Relaxed structures: Al0.75Ga0.25As0.5P0.5/In0.75Al0.25As0.0625P0.9375 on GaAs(001)

Each layer is strained to the substrate's lattice, and an alloy is one quasirandom cell.

Bulk In0.75Al0.25As0.0625P0.9375, strained in its (001) plane (4 Al, 1 As, 12 In and 15 P atoms), relaxed in r2SCAN+rVV10:
32
Lattice="7.9917 0 0 0 7.9917 0 0 0 11.8605" pbc="T T T"
In 4.049 4.011 0.71
In 4.052 7.975 0.711
In 7.944 4.05 0.752
In 7.947 7.936 0.756
P 2.009 4 2.187
P 2.003 7.987 2.211
P 5.985 4.103 2.326
P 5.998 7.884 2.349
In 1.97 2.013 3.736
In 6.013 2.011 3.733
In 1.982 5.979 3.746
Al 6.006 5.978 3.747
P 4.106 5.992 5.123
P 4.001 1.995 5.216
P 7.876 5.893 5.216
P 7.975 2.099 5.31
In 4.049 4.023 6.691
Al 7.936 4.016 6.696
In 4.057 7.961 6.689
In 7.932 7.972 6.694
P 1.901 4.02 8.022
P 2.004 7.973 8.115
P 6.087 4.006 8.23
P 5.989 7.983 8.323
In 2.025 2.024 9.571
Al 5.97 2.016 9.579
In 1.983 5.972 9.612
Al 6.007 5.977 9.613
P 4.106 2.01 11.025
P 4.096 5.982 11.003
P 7.889 5.993 11.025
As 7.888 1.998 11.053

A superlattice of the two layers (23 Al, 13 As, 6 Ga, 19 In and 35 P atoms), relaxed in r2SCAN:
96
Lattice="7.9917 0 0 0 7.9917 0 0 0 34.1904" pbc="T T T"
Al 4.048 4.011 0.724
Al 7.943 4.006 0.692
Ga 4.01 7.98 0.703
Al 7.978 7.987 0.663
As 6.009 0.004 2.105
As 1.99 4.008 2.067
P 6.006 3.992 2.078
As 1.983 7.981 2.081
Al 6.036 5.938 3.441
Al 1.993 2.005 3.481
Ga 5.997 2.052 3.463
Al 1.952 5.988 3.485
P 4.005 2.014 4.79
P 7.983 2.013 4.797
As 4.008 5.98 4.814
P 7.975 5.978 4.815
Al 7.945 0.007 6.096
Ga 4.046 0.056 6.144
Al 7.988 3.988 6.142
Ga 3.999 3.942 6.185
As 1.983 0.016 7.486
P 6.012 0.017 7.483
P 1.984 3.978 7.48
P 6.007 3.979 7.482
Al 6.04 2.001 8.816
Al 1.998 5.942 8.818
Al 5.995 5.992 8.773
Al 1.952 2.048 8.862
As 4.011 2.018 10.196
P 7.976 2.019 10.197
As 4.012 5.972 10.206
As 7.977 5.976 10.208
Al 0.002 0.056 11.535
Ga 3.995 0.007 11.585
Al 7.943 3.942 11.599
Al 4.047 3.987 11.644
As 1.98 0.026 12.976
As 6.012 0.013 12.964
As 1.986 3.969 12.982
P 6.008 3.975 12.989
Al 1.947 5.994 14.344
Al 6.041 5.954 14.316
Al 2.003 1.997 14.434
Ga 5.99 2.028 14.373
P 4.02 1.992 15.72
P 7.97 1.999 15.697
As 4.002 6.001 15.657
P 7.982 5.991 15.658
In 7.975 4.01 17.225
In 7.965 7.975 17.225
In 4.026 0.012 17.306
In 4.014 3.984 17.272
P 1.982 3.987 18.742
P 1.966 0.008 18.764
P 6.011 4.096 18.806
P 6.031 7.892 18.849
In 6.024 2.017 20.24
Al 6.02 5.973 20.238
In 1.954 2.012 20.293
In 1.964 5.98 20.275
P 4.114 5.991 21.616
P 4.013 1.994 21.729
P 7.863 5.891 21.739
P 7.957 2.099 21.849
In 4.055 4.026 23.199
Al 7.931 4.019 23.218
In 4.063 7.955 23.197
In 7.927 7.966 23.216
P 1.903 4.023 24.528
P 2.007 7.971 24.625
P 6.086 4.008 24.744
P 5.987 7.981 24.843
In 2.019 2.027 26.078
Al 5.971 2.018 26.087
In 1.976 5.97 26.124
Al 6.009 5.975 26.125
P 4.106 2.021 27.523
P 4.096 5.97 27.498
P 7.885 5.99 27.546
As 7.884 2.001 27.57
In 4.053 7.974 29.037
In 4.057 4.013 29.079
In 7.935 4.05 29.141
In 7.945 7.937 29.134
P 2.029 7.982 30.55
P 2.017 4.005 30.552
P 5.974 4.106 30.723
P 5.967 7.881 30.699
In 2.012 2.002 32.071
In 5.983 1.99 32.1
In 2.018 5.989 32.098
Al 5.979 6.001 32.127
P 7.898 5.992 33.537
P 0.007 2.004 33.607
P 3.993 2.004 33.64
P 4.093 5.99 33.569
